Relaxed point defects in PbSi7N10 (Pc)

Each is one defect in a periodic cell, named by the atoms that it adds and removes. Nearby atoms may have rearranged, and its site needn't be the most stable one. Unless it was free, the lattice is the bulk crystal's, which may come from another functional.

One N vacancy (N39Pb4Si28, charge +3), loosely relaxed in r2SCAN:
71
Lattice="6.8681 -6.7202 -0.0052 6.8681 6.7202 -0.0052 -2.6372 0 9.2929" pbc="T T T"
Si 5.613 -2.612 0.139
Si 5.619 4.043 0.186
N 12.006 -1.116 0.574
N 5.224 -1.03 0.569
Si 3.825 -0.144 0.595
N 9.685 -3.632 0.681
N 9.621 3.055 0.675
Si 10.641 -0.188 0.75
Si 8.454 -2.491 0.939
Si 8.414 4.216 0.972
N 9.068 -0.914 1.124
N 2.346 -0.989 1.159
N 5.367 -3.717 1.523
N 5.477 2.841 1.459
Si 3.731 -4.183 1.989
Si 3.854 2.593 1.962
N 3.725 0.881 2.079
N 10.479 0.86 2.135
N 7.487 1.055 2.383
N 7.796 -2.844 2.544
Si 8.895 0.162 2.503
N 7.718 3.902 2.531
Si 2.56 -0.167 2.581
Si 6.675 2.504 2.681
Si 6.329 -3.52 2.845
N 3.402 -3.413 3.488
N 3.466 3.32 3.453
Si 1.936 -2.571 3.827
Si 8.93 -2.491 3.823
N 9.119 -0.789 3.947
N 2.202 -0.835 4.021
N 5.96 2.526 4.321
N 5.907 -4.018 4.377
Pb 5.387 6.17 4.639
Pb 5.576 -0.406 4.724
Si 4.291 2.643 4.838
Si 4.203 -4.037 4.912
N 8.362 -3.094 5.317
N 3.783 1.09 5.289
N 8.328 3.573 5.341
Si 2.384 0.198 5.449
Si 9.261 0.171 5.377
N 10.66 1.109 5.389
Si 7.108 -4.199 5.637
Si 7.085 2.451 5.629
N 0.805 0.921 5.711
N 7.709 0.867 5.775
N 4.079 -2.803 6.15
N 4.125 3.867 6.099
Si 2.432 -2.542 6.641
Si 2.493 4.129 6.633
N 2.143 -0.878 6.773
N 9.156 -0.881 6.795
N -0.85 -1.032 6.981
N 6.12 -1.046 7.042
Si 0.583 -0.147 7.1
N 6.409 -3.866 7.169
Si 7.543 -0.176 7.182
N 6.412 2.809 7.182
Si 5.328 -2.518 7.34
Si 5.339 4.16 7.321
N 2.105 -3.335 8.124
N 2.143 3.344 8.102
Pb 10.768 0.267 8.401
Si 0.663 2.505 8.434
N 0.796 0.795 8.532
Si 7.531 2.484 8.452
N 7.815 0.783 8.593
N 4.657 -2.603 8.973
N 4.659 4.183 8.953
Pb 4.351 0.499 9.269

One N vacancy (N39Pb4Si28, charge -3), loosely relaxed in r2SCAN:
71
Lattice="6.8681 -6.7202 -0.0052 6.8681 6.7202 -0.0052 -2.6372 0 9.2929" pbc="T T T"
Si 5.6 -2.575 0.168
Si 5.585 4.033 0.189
N 5.376 -0.931 0.498
N 9.672 -3.612 0.686
Si 3.907 -0.164 0.696
Si 10.536 -0.194 0.662
N 9.512 2.941 0.655
N 11.715 -1.324 0.786
Si 8.447 4.253 0.949
Si 8.398 -2.497 0.965
Pb 7.106 -5.936 1.059
N 8.937 -0.859 1.062
N 2.615 -1.162 1.242
N 5.465 2.824 1.472
N 5.239 -3.503 1.576
Si 3.709 -4.137 1.966
Si 3.825 2.539 1.969
N 3.762 0.842 2.117
N 10.444 0.857 2.07
N 7.479 1.096 2.403
N 7.702 -2.733 2.534
Si 2.207 0.051 2.482
Si 8.855 0.159 2.505
N 7.713 3.948 2.536
Si 6.511 -4.026 2.679
Si 6.67 2.542 2.683
Pb 5.565 6.076 3.184
N 3.418 3.305 3.446
N 3.337 -3.481 3.493
Si 1.982 -2.504 3.828
Si 8.85 -2.496 3.788
N 9.07 -0.795 3.922
N 2.364 -0.829 3.99
N 5.948 2.553 4.311
N 5.915 -3.961 4.363
Pb 5.47 -0.405 4.586
Si 4.276 2.694 4.847
Si 4.238 -4.088 4.875
N 8.368 -3.144 5.298
N 3.805 1.126 5.302
N 10.634 1.12 5.294
N 8.291 3.63 5.338
Si 2.41 0.19 5.406
Si 9.328 0.154 5.379
Si 7.081 -4.239 5.598
Si 7.08 2.464 5.622
N 7.715 0.884 5.729
N 0.874 0.928 5.765
N 4.112 3.853 6.148
N 4.057 -2.857 6.15
Si 2.423 -2.53 6.639
Si 2.479 4.132 6.618
N 9.063 -0.924 6.729
N 2.247 -0.853 6.771
N 6.08 -1.065 7.002
Si 0.646 -0.164 7.137
Si 7.522 -0.195 7.09
N 6.424 -3.877 7.165
N -0.622 -1.164 7.197
N 6.365 2.766 7.163
Si 5.312 -2.554 7.317
Si 5.345 4.212 7.344
N 2.035 -3.271 8.145
N 2.119 3.351 8.099
Si 0.653 2.48 8.448
Si 7.492 2.465 8.431
N 7.726 0.752 8.527
N 0.89 0.792 8.588
N 4.645 -2.639 8.951
N 4.618 4.159 8.991
Pb 4.402 0.542 9.194

One N vacancy (N39Pb4Si28, charge +1), loosely relaxed in r2SCAN:
71
Lattice="6.8681 -6.7202 -0.0052 6.8681 6.7202 -0.0052 -2.6372 0 9.2929" pbc="T T T"
Pb 6.762 0.403 0.03
Si 5.611 -2.672 0.2
Si 5.6 4.014 0.193
N 11.999 -1.128 0.583
N 9.688 -3.585 0.656
N 5.037 -1.143 0.686
N 9.72 3.18 0.664
Si 3.658 -0.176 0.777
Si 10.637 -0.168 0.76
Si 8.448 -2.462 0.96
Si 8.406 4.257 0.975
N 2.075 -0.854 1.144
N 9.089 -0.902 1.14
N 5.492 -3.915 1.475
N 5.443 2.805 1.472
Si 3.829 -4.137 1.982
Si 3.796 2.576 1.977
N 3.494 0.913 2.135
N 10.44 0.905 2.129
N 7.432 1.022 2.368
N 7.782 -2.854 2.522
Si 8.875 0.176 2.497
Si 1.898 0.252 2.511
N 7.737 3.856 2.522
Si 6.712 -4.206 2.687
Si 6.671 2.498 2.684
N 3.474 -3.327 3.456
N 3.478 3.364 3.466
Si 1.98 -2.475 3.784
Si 8.893 -2.485 3.798
N 9.088 -0.775 3.942
N 2.064 -0.744 3.941
N 5.986 -4.19 4.311
N 5.974 2.538 4.328
Pb 5.54 -0.415 4.649
Pb 5.537 6.303 4.685
Si 4.292 -4.024 4.834
Si 4.294 2.65 4.837
N 8.359 -3.093 5.319
N 3.785 1.096 5.295
N 10.678 1.135 5.348
N 8.385 3.588 5.302
Si 2.385 0.177 5.395
Si 9.291 0.185 5.365
Si 7.111 -4.22 5.637
Si 7.13 2.48 5.614
N 0.847 0.923 5.811
N 7.759 0.903 5.785
N 4.151 -2.797 6.104
N 4.14 3.861 6.119
Si 2.499 -2.562 6.615
Si 2.502 4.134 6.626
N 2.212 -0.894 6.765
N 9.188 -0.866 6.793
N -0.794 -1.037 7.045
N 6.168 -1.047 7.016
N 6.406 -3.878 7.18
Si 0.669 -0.165 7.181
Si 7.564 -0.151 7.17
N 6.458 2.833 7.174
Si 5.359 -2.495 7.336
Si 5.356 4.153 7.331
N 2.181 -3.369 8.094
N 2.137 3.344 8.093
Si 0.668 2.485 8.443
Si 7.577 2.512 8.448
Pb 10.824 0.254 8.506
N 0.866 0.778 8.613
N 7.825 0.799 8.598
N 4.648 -2.502 8.973
N 4.642 4.116 8.953

One N vacancy (N39Pb4Si28, charge -1), loosely relaxed in r2SCAN:
71
Lattice="6.8681 -6.7202 -0.0052 6.8681 6.7202 -0.0052 -2.6372 0 9.2929" pbc="T T T"
Si 5.595 -2.543 0.175
Si 5.635 4.084 0.182
N 5.41 -0.889 0.484
N 9.692 -3.61 0.652
N 11.98 -1.134 0.729
Si 3.923 -0.162 0.677
Si 10.618 -0.184 0.716
N 9.503 2.896 0.652
Pb 6.912 -6.038 0.79
Si 8.476 4.209 0.938
Si 8.415 -2.512 0.951
N 9.024 -0.909 1.094
N 2.656 -1.211 1.176
N 5.477 2.837 1.439
N 5.208 -3.472 1.574
Si 3.838 2.557 1.942
Si 3.695 -4.152 1.97
N 3.665 0.866 2.069
N 10.47 0.862 2.1
Si 2.165 -0.031 2.403
N 7.493 1.089 2.398
N 7.731 -2.878 2.504
Si 8.887 0.163 2.494
N 7.726 3.949 2.505
Si 6.448 -4.092 2.637
Si 6.685 2.547 2.66
N 3.458 3.346 3.417
N 3.313 -3.516 3.512
Si 1.967 -2.514 3.812
Si 8.854 -2.523 3.76
N 9.054 -0.81 3.919
N 2.335 -0.834 3.952
N 5.952 2.574 4.295
N 5.892 -4.06 4.351
Pb 5.485 -0.388 4.581
Pb 5.493 6.255 4.66
Si 4.277 2.691 4.812
Si 4.216 -4.095 4.876
N 8.381 -3.165 5.277
N 10.655 1.046 5.316
N 3.785 1.141 5.285
N 8.287 3.635 5.334
Si 9.248 0.135 5.376
Si 2.409 0.182 5.357
Si 7.084 -4.224 5.584
Si 7.074 2.478 5.612
N 0.829 0.903 5.702
N 7.697 0.895 5.744
N 4.119 3.906 6.092
N 4.052 -2.893 6.158
Si 2.421 -2.534 6.635
Si 2.471 4.137 6.603
N 2.231 -0.852 6.736
N 9.033 -0.929 6.724
N -0.722 -1.081 6.92
N 6.052 -1.058 7.005
N 6.441 -3.871 7.148
Si 0.658 -0.155 7.109
Si 7.499 -0.195 7.12
N 6.378 2.805 7.162
Si 5.309 -2.559 7.324
Si 5.343 4.214 7.315
N 2.151 3.368 8.099
N 2.013 -3.232 8.152
Si 0.679 2.487 8.426
Si 7.502 2.456 8.434
N 7.729 0.746 8.549
N 0.846 0.777 8.555
N 4.643 -2.672 8.959
N 4.67 4.201 8.953
Pb 4.449 0.566 9.194

One N vacancy (N39Pb4Si28, charge +2, atomic moments summing to 0.4 μB), loosely relaxed in r2SCAN:
71
Lattice="6.8681 -6.7202 -0.0052 6.8681 6.7202 -0.0052 -2.6372 0 9.2929" pbc="T T T"
Pb 6.88 0.468 0.007
Si 5.61 -2.628 0.147
Si 5.61 4.022 0.189
N 5.161 -1.077 0.63
N 11.992 -1.133 0.571
N 9.694 -3.611 0.671
Si 3.76 -0.168 0.71
Si 10.635 -0.186 0.744
N 9.648 3.099 0.665
Si 8.458 -2.482 0.932
Si 8.411 4.247 0.973
N 9.071 -0.911 1.12
N 2.242 -0.936 1.153
N 5.396 -3.784 1.5
N 5.47 2.817 1.462
Si 3.743 -4.175 1.982
Si 3.835 2.563 1.968
N 3.645 0.879 2.117
N 10.462 0.868 2.124
N 7.47 1.044 2.376
N 7.796 -2.828 2.533
Si 2.162 0.088 2.539
Si 8.886 0.16 2.496
N 7.727 3.889 2.529
Si 6.68 2.505 2.683
Si 6.41 -3.679 2.803
N 3.421 -3.411 3.479
N 3.481 3.341 3.453
Si 1.969 -2.517 3.806
Si 8.931 -2.489 3.815
N 9.113 -0.786 3.942
N 2.215 -0.814 3.988
N 5.965 2.526 4.323
N 5.934 -4.056 4.363
Pb 5.506 -0.377 4.667
Pb 5.497 6.206 4.666
Si 4.293 2.649 4.838
Si 4.225 -4.047 4.891
N 8.371 -3.101 5.314
N 3.775 1.111 5.32
N 8.349 3.583 5.321
Si 2.39 0.175 5.417
Si 9.281 0.17 5.371
N 10.688 1.097 5.38
Si 7.12 -4.213 5.642
Si 7.108 2.459 5.618
N 0.818 0.91 5.749
N 7.747 0.886 5.777
N 4.103 -2.816 6.134
N 4.139 3.881 6.102
Si 2.455 -2.551 6.627
Si 2.502 4.128 6.631
N 2.185 -0.885 6.776
N 9.171 -0.879 6.795
N 6.137 -1.054 7.019
N -0.812 -1.039 7.009
Si 0.635 -0.156 7.147
N 6.417 -3.876 7.174
Si 7.545 -0.169 7.162
N 6.427 2.812 7.173
Si 5.344 -2.514 7.331
Si 5.353 4.157 7.327
N 2.128 -3.35 8.108
N 2.147 3.333 8.095
Si 0.67 2.484 8.443
Si 7.543 2.49 8.445
Pb 10.805 0.252 8.467
N 0.841 0.78 8.579
N 7.818 0.784 8.587
N 4.647 4.157 8.948
N 4.654 -2.576 8.966

One N vacancy (N39Pb4Si28, charge -2, atomic moments summing to 0.5 μB), loosely relaxed in r2SCAN:
71
Lattice="6.8681 -6.7202 -0.0052 6.8681 6.7202 -0.0052 -2.6372 0 9.2929" pbc="T T T"
Si 5.598 -2.566 0.166
Si 5.605 4.055 0.2
N 5.38 -0.923 0.497
N 9.671 -3.626 0.681
Si 3.903 -0.166 0.679
Si 10.569 -0.202 0.677
N 9.515 2.919 0.655
N 11.821 -1.253 0.805
Si 8.456 4.226 0.944
Pb 7.016 -6.011 1.021
Si 8.407 -2.505 0.959
N 8.968 -0.88 1.072
N 2.616 -1.177 1.217
N 5.467 2.82 1.462
N 5.237 -3.5 1.574
Si 3.704 -4.133 1.967
Si 3.831 2.538 1.963
N 3.719 0.843 2.099
N 10.453 0.856 2.089
N 7.475 1.088 2.398
N 7.721 -2.802 2.524
Si 2.2 0.012 2.465
Si 8.846 0.153 2.493
N 7.726 3.94 2.526
Si 6.475 -4.03 2.689
Si 6.675 2.546 2.675
N 3.441 3.316 3.441
N 3.344 -3.472 3.495
Pb 12.194 -0.343 3.603
Si 1.975 -2.508 3.825
Si 8.858 -2.518 3.785
N 9.073 -0.81 3.91
N 2.361 -0.835 3.979
N 5.956 2.554 4.308
N 5.914 -3.963 4.374
Pb 5.475 -0.4 4.578
Si 4.285 2.687 4.845
Si 4.235 -4.071 4.874
N 10.683 1.066 5.189
N 8.376 -3.144 5.299
N 3.806 1.12 5.286
N 8.299 3.625 5.336
Si 9.316 0.144 5.367
Si 2.41 0.186 5.393
Si 7.091 -4.232 5.606
Si 7.085 2.467 5.622
N 0.866 0.924 5.738
N 7.74 0.893 5.737
N 4.116 3.85 6.141
N 4.051 -2.886 6.166
Si 2.417 -2.529 6.642
Si 2.488 4.135 6.62
N 9.078 -0.918 6.723
N 2.243 -0.852 6.761
N 6.084 -1.07 6.997
N -0.649 -1.146 7.12
Si 0.638 -0.165 7.116
Si 7.529 -0.199 7.098
N 6.429 -3.881 7.167
N 6.373 2.767 7.163
Si 5.317 -2.558 7.321
Si 5.351 4.212 7.333
N 2.031 -3.266 8.149
N 2.122 3.375 8.111
Si 0.668 2.481 8.443
Si 7.498 2.454 8.43
N 7.732 0.742 8.538
N 0.879 0.788 8.571
N 4.645 -2.652 8.957
N 4.635 4.163 8.983
Pb 4.398 0.553 9.172

One Si vacancy (N40Pb4Si27, charge -4), loosely relaxed in r2SCAN:
71
Lattice="6.8681 -6.7202 -0.0052 6.8681 6.7202 -0.0052 -2.6372 0 9.2929" pbc="T T T"
Si 5.563 -2.655 0.2
Si 5.635 4.089 0.186
Pb 7.195 -6.268 0.395
N 9.681 -3.653 0.693
N 5.116 -1.09 0.655
N 12.002 -1.099 0.67
Si 10.608 -0.186 0.702
N 9.624 3.036 0.679
Si 3.673 -0.141 0.79
N 2.206 -0.934 0.916
Si 8.42 -2.53 0.981
Si 8.462 4.269 0.951
N 9.051 -0.947 1.13
N 5.358 -3.764 1.522
N 5.498 2.956 1.492
Si 3.757 -4.184 1.982
Si 3.873 2.537 1.983
N 10.439 0.843 2.103
N 3.932 0.89 2.1
N 7.484 1.101 2.327
N 7.748 -2.905 2.533
Si 8.858 0.147 2.491
N 7.781 3.943 2.543
N 6.943 -5.759 2.589
Si 6.534 -4.156 2.749
Si 6.707 2.577 2.678
N 3.482 3.372 3.442
N 3.416 -3.457 3.481
Si 2.043 -2.458 3.827
Si 8.869 -2.52 3.793
Pb 4.841 -0.399 3.776
N 9.035 -0.802 3.926
Pb 5.708 6.393 3.97
N 2.552 -0.907 4.093
N 5.983 2.596 4.309
N 5.934 -3.979 4.406
Si 4.302 2.696 4.843
Si 4.264 -4.057 4.891
N 10.715 1.064 5.191
N 8.392 -3.154 5.315
N 3.77 1.17 5.279
N 8.33 3.619 5.328
Si 2.426 0.166 5.377
Si 9.321 0.158 5.376
Si 7.105 -4.236 5.632
Si 7.109 2.462 5.619
N 0.849 0.893 5.75
N 7.806 0.933 5.796
N 4.127 3.862 6.145
N 4.08 -2.903 6.204
Si 2.446 -2.523 6.633
Si 2.5 4.152 6.622
N 9.104 -0.904 6.736
N 2.255 -0.842 6.83
N -0.678 -1.11 7.047
Si 7.532 -0.184 7.119
N 6.431 -3.894 7.189
N 6.16 -1.096 7.21
Si 0.66 -0.169 7.159
N 6.398 2.793 7.169
Si 5.343 -2.529 7.349
Si 5.367 4.212 7.324
N 2.068 -3.309 8.122
N 2.124 3.402 8.119
Si 7.518 2.47 8.438
Si 0.687 2.493 8.452
N 0.9 0.81 8.588
N 7.742 0.772 8.575
N 4.619 -2.624 9.001
N 4.649 4.107 8.961
Pb 4.131 0.417 9.252

One Si vacancy (N40Pb4Si27, charge -3, atomic moments summing to 0.7 μB), loosely relaxed in r2SCAN:
71
Lattice="6.8681 -6.7202 -0.0052 6.8681 6.7202 -0.0052 -2.6372 0 9.2929" pbc="T T T"
Si 5.569 -2.659 0.194
Pb 0.357 0.342 0.172
Si 5.639 4.084 0.191
N 9.687 -3.657 0.697
N 5.102 -1.105 0.658
N 12.021 -1.092 0.652
Si 10.627 -0.186 0.709
N 9.635 3.044 0.687
Si 3.672 -0.14 0.786
N 2.19 -0.924 0.888
Si 8.441 -2.525 0.98
Si 8.459 4.268 0.953
N 9.066 -0.944 1.145
N 5.371 -3.778 1.536
N 5.504 2.952 1.493
Si 3.751 -4.186 1.997
Si 3.884 2.532 1.985
N 10.465 0.84 2.123
N 3.922 0.884 2.102
N 7.492 1.092 2.338
N 6.882 -5.747 2.456
N 7.774 -2.899 2.547
Si 8.871 0.149 2.503
N 7.784 3.931 2.538
Si 6.71 2.568 2.678
Si 6.54 -4.08 2.758
N 3.495 3.375 3.445
N 3.422 -3.444 3.489
Si 8.898 -2.512 3.809
Si 2.032 -2.449 3.821
Pb 4.821 -0.402 3.769
N 9.074 -0.797 3.942
N 2.519 -0.884 4.061
Pb 5.561 6.368 4.182
N 5.985 2.593 4.311
N 5.941 -3.996 4.399
Si 4.306 2.685 4.844
Si 4.26 -4.044 4.898
N 10.718 1.069 5.222
N 8.394 -3.147 5.321
N 3.767 1.163 5.285
N 8.338 3.614 5.325
Si 2.418 0.164 5.366
Si 9.31 0.163 5.398
Si 7.111 -4.228 5.641
Si 7.113 2.463 5.618
N 0.828 0.888 5.718
N 7.805 0.935 5.81
N 4.129 3.866 6.136
N 4.086 -2.893 6.206
Si 2.446 -2.526 6.633
Si 2.503 4.153 6.632
N 9.108 -0.901 6.756
N 2.237 -0.845 6.818
N -0.724 -1.076 7.024
Si 0.649 -0.166 7.143
Si 7.529 -0.18 7.134
N 6.432 -3.891 7.19
N 6.155 -1.088 7.233
N 6.407 2.808 7.17
Si 5.366 4.209 7.319
Si 5.347 -2.524 7.356
N 2.083 -3.323 8.123
N 2.131 3.395 8.122
Si 7.521 2.473 8.442
Si 0.693 2.494 8.454
N 0.881 0.806 8.577
N 7.742 0.778 8.588
N 4.626 -2.628 9.012
N 4.654 4.11 8.954
Pb 4.16 0.4 9.251

One Pb vacancy (N40Pb3Si28, charge -2), loosely relaxed in r2SCAN:
71
Lattice="6.8681 -6.7202 -0.0052 6.8681 6.7202 -0.0052 -2.6372 0 9.2929" pbc="T T T"
Pb 6.873 0.42 0.034
Si 5.608 -2.675 0.194
Si 5.601 4.055 0.174
N 9.674 -3.601 0.649
N 5.135 -1.097 0.642
N 11.86 -1.243 0.694
Si 10.638 -0.185 0.715
N 9.668 3.115 0.66
Si 3.725 -0.179 0.752
Si 8.427 -2.474 0.951
Si 8.41 4.256 0.954
N 9.012 -0.878 1.092
N 2.232 -0.944 1.185
N 5.461 2.783 1.442
N 5.442 -3.841 1.498
Si 3.809 -4.157 1.96
Si 3.811 2.566 1.951
N 3.556 0.894 2.116
N 10.438 0.884 2.098
N 7.458 1.054 2.391
N 7.746 -2.821 2.506
Si 1.979 0.173 2.507
Si 8.883 0.165 2.487
N 7.724 3.89 2.522
Si 6.675 -4.196 2.684
N 0.614 1.079 2.675
Si 6.666 2.52 2.67
N 3.432 -3.384 3.447
N 3.473 3.364 3.434
Si 1.992 -2.492 3.784
Si 8.873 -2.497 3.767
N 9.076 -0.79 3.923
N 2.224 -0.799 3.952
N 5.94 -4.086 4.33
N 5.961 2.565 4.315
Pb 5.637 6.389 4.503
Pb 5.517 -0.387 4.639
Si 4.267 -4.04 4.835
Si 4.28 2.684 4.828
N 8.379 -3.139 5.282
N 3.781 1.126 5.286
N 10.666 1.111 5.253
N 8.358 3.6 5.305
Si 2.395 0.177 5.375
Si 9.295 0.156 5.374
Si 7.102 -4.223 5.599
Si 7.107 2.485 5.615
N 0.845 0.913 5.779
N 7.735 0.906 5.751
N 4.106 -2.835 6.119
N 4.122 3.876 6.111
Si 2.467 -2.547 6.621
Si 2.483 4.14 6.611
N 9.083 -0.91 6.731
N 2.243 -0.869 6.761
N -0.705 -1.095 6.95
N 6.115 -1.052 6.977
Si 7.548 -0.17 7.138
N 6.428 -3.869 7.156
Si 0.664 -0.171 7.155
N 6.416 2.824 7.161
Si 5.339 -2.522 7.316
Si 5.343 4.207 7.321
N 2.106 -3.321 8.104
N 2.144 3.324 8.075
Si 0.668 2.481 8.432
Si 7.534 2.483 8.436
N 0.865 0.772 8.593
N 7.716 0.777 8.57
N 4.645 -2.564 8.949
N 4.649 4.102 8.95

One Pb vacancy (N40Pb3Si28, charge -1, atomic moments summing to 0.7 μB), loosely relaxed in r2SCAN:
71
Lattice="6.8681 -6.7202 -0.0052 6.8681 6.7202 -0.0052 -2.6372 0 9.2929" pbc="T T T"
Si 5.631 3.955 0.128
Si 5.603 -2.673 0.198
N 9.689 -3.587 0.645
N 11.85 -1.256 0.648
N 5.133 -1.093 0.636
Si 10.569 -0.132 0.711
N 9.662 3.106 0.659
Si 3.721 -0.179 0.755
Si 8.426 -2.485 0.959
Si 8.416 4.257 0.963
N 9.046 -0.898 1.123
N 2.231 -0.946 1.181
N 5.44 -3.839 1.499
N 5.44 2.841 1.468
Si 3.808 -4.141 1.969
Si 3.789 2.56 1.963
N 3.56 0.893 2.121
N 10.435 0.889 2.101
N 7.444 1.053 2.36
N 7.742 -2.814 2.506
Si 1.973 0.171 2.503
Si 8.866 0.173 2.508
N 7.726 3.89 2.523
N 0.613 1.082 2.645
Si 6.674 -4.197 2.686
Si 6.672 2.522 2.678
N 3.465 3.369 3.435
N 3.427 -3.383 3.456
Si 1.989 -2.486 3.79
Si 8.865 -2.489 3.771
N 9.072 -0.781 3.937
N 2.219 -0.793 3.953
N 5.943 -4.091 4.332
N 5.966 2.546 4.316
Pb 5.649 6.368 4.545
Pb 5.485 -0.412 4.616
Si 4.271 -4.037 4.841
Si 4.283 2.681 4.823
N 8.376 -3.136 5.283
N 3.776 1.127 5.283
N 10.685 1.111 5.269
N 8.355 3.606 5.309
Si 2.39 0.18 5.376
Si 9.314 0.162 5.388
Si 7.1 -4.22 5.602
Si 7.115 2.48 5.616
N 0.834 0.911 5.781
N 7.754 0.906 5.762
N 4.11 -2.824 6.119
N 4.128 3.869 6.109
Si 2.47 -2.541 6.62
Si 2.49 4.135 6.597
N 2.248 -0.863 6.767
N 9.096 -0.915 6.751
N -0.701 -1.096 6.96
N 6.11 -1.035 6.995
Si 7.55 -0.176 7.125
N 6.425 -3.864 7.161
Si 0.668 -0.173 7.161
N 6.416 2.812 7.166
Si 5.341 -2.514 7.317
Si 5.353 4.205 7.307
N 2.115 -3.319 8.104
N 2.146 3.304 8.059
Si 0.658 2.47 8.43
Si 7.546 2.5 8.433
N 0.873 0.771 8.596
N 7.762 0.778 8.564
N 4.645 4.119 8.947
N 4.644 -2.53 8.957
Pb 4.214 0.378 9.239

One interstitial N atom (N41Pb4Si28, charge +1), loosely relaxed in r2SCAN:
73
Lattice="6.8681 -6.7202 -0.0052 6.8681 6.7202 -0.0052 -2.6372 0 9.2929" pbc="T T T"
Si 5.646 -2.57 0.162
Si 5.634 4.006 0.177
N 5.339 -0.952 0.537
N 12.011 -1.156 0.562
Si 3.876 -0.168 0.648
N 9.702 -3.589 0.669
Si 10.68 -0.18 0.731
N 9.608 2.935 0.663
Si 8.469 -2.442 0.946
Si 8.475 4.164 0.942
N 2.53 -1.156 1.109
N 9.103 -0.864 1.091
N 5.381 -3.665 1.518
N 5.476 2.794 1.452
N 0.692 0.642 1.919
Si 3.782 -4.174 1.979
Si 3.828 2.549 1.956
N 3.61 0.859 2.056
N 10.554 0.857 2.13
Si 2.232 -0.09 2.406
N 7.532 1.064 2.392
N 7.766 -2.675 2.526
Si 8.95 0.18 2.502
N 7.73 3.902 2.499
Si 6.695 2.502 2.672
N 7.507 -5.197 2.81
Si 6.492 -3.768 2.786
N 3.48 3.344 3.43
N 3.389 -3.429 3.475
Si 1.961 -2.525 3.796
Si 8.928 -2.466 3.796
N 2.198 -0.814 3.933
N 9.182 -0.768 3.944
N 5.971 2.513 4.311
N 5.9 -3.906 4.389
Pb 5.502 -0.407 4.669
Pb 5.475 6.248 4.662
Si 4.288 2.648 4.815
Si 4.231 -3.996 4.892
N 8.388 -3.103 5.296
Si 2.343 0.204 5.346
N 3.752 1.109 5.266
N 8.329 3.61 5.319
Si 9.324 0.181 5.38
N 10.708 1.137 5.37
Si 7.097 -4.173 5.614
Si 7.116 2.455 5.61
N 0.765 0.927 5.718
N 7.776 0.892 5.765
N 4.147 3.852 6.098
N 4.078 -2.779 6.154
Si 2.431 -2.505 6.629
Si 2.513 4.122 6.614
N 2.158 -0.843 6.72
N 9.176 -0.898 6.769
N -0.804 -1.052 6.987
N 6.143 -1.023 7.024
Si 7.586 -0.177 7.143
Si 0.613 -0.136 7.117
N 6.429 -3.841 7.168
N 6.439 2.796 7.168
Si 5.346 -2.494 7.333
Si 5.364 4.152 7.31
N 2.095 -3.259 8.136
N 2.163 3.324 8.085
Si 0.67 2.5 8.435
Si 7.569 2.474 8.437
Pb 10.851 0.287 8.634
N 0.81 0.788 8.557
N 7.898 0.779 8.56
N 4.678 4.162 8.946
N 4.686 -2.584 8.963
Pb 4.399 0.546 9.244

One interstitial N atom (N41Pb4Si28, charge +3), loosely relaxed in r2SCAN:
73
Lattice="6.8681 -6.7202 -0.0052 6.8681 6.7202 -0.0052 -2.6372 0 9.2929" pbc="T T T"
Si 5.61 4.081 0.205
Si 5.684 -2.717 0.252
N 12.05 -1.063 0.644
N 9.651 -3.651 0.674
Si 10.637 -0.177 0.747
N 9.675 3.087 0.69
Si 3.745 -0.033 0.866
Si 8.432 -2.514 0.987
N 5.402 -0.843 0.99
Si 8.451 4.202 0.991
N 9.172 -1.01 1.119
N 2.303 -0.968 1.215
N 5.42 -3.85 1.532
N 6.571 -0.436 1.478
N 5.371 2.887 1.48
Si 3.771 -4.157 2.019
Si 3.749 2.612 2.011
N 7.049 0.661 2.134
N 10.331 0.894 2.125
N 3.525 0.936 2.248
Si 8.856 0.023 2.426
N 0.526 0.996 2.371
N 7.748 -2.888 2.542
Si 1.957 0.148 2.548
N 7.772 3.697 2.541
Si 6.667 -4.236 2.714
Si 6.512 2.522 2.659
N 3.453 -3.371 3.506
N 3.449 3.381 3.507
Si 1.981 -2.542 3.842
Si 8.83 -2.507 3.818
N 8.944 -0.778 3.934
N 2.144 -0.813 3.977
N 5.954 2.498 4.318
N 5.965 -4.173 4.354
Pb 5.558 6.315 4.648
Pb 5.54 -0.581 4.671
Si 4.283 -4.079 4.87
Si 4.278 2.684 4.857
N 8.361 -3.138 5.336
N 10.658 1.08 5.3
Si 2.369 0.15 5.39
Si 9.264 0.161 5.377
N 3.802 1.099 5.432
N 8.34 3.607 5.377
Si 7.108 -4.245 5.648
Si 7.101 2.467 5.636
N 0.859 0.896 5.829
N 7.708 0.891 5.77
N 4.126 -2.861 6.158
N 4.141 3.862 6.156
Si 2.487 4.145 6.635
Si 2.493 -2.546 6.659
N 2.309 -0.853 6.822
N 9.092 -0.906 6.754
N -0.698 -1.078 7.066
N 6.052 -0.992 7.051
N 6.449 -3.875 7.209
Si 0.692 -0.176 7.211
Si 7.571 -0.163 7.165
N 6.387 2.775 7.206
Si 5.342 -2.557 7.368
Si 5.359 4.208 7.361
Pb 4.345 0.784 7.815
N 2.16 3.363 8.124
N 2.081 -3.201 8.199
Si 0.705 2.491 8.476
Si 7.552 2.495 8.479
N 0.956 0.764 8.65
N 7.784 0.791 8.593
N 4.65 -2.597 8.989
N 4.662 4.166 9
Pb 4.23 -6.311 9.206
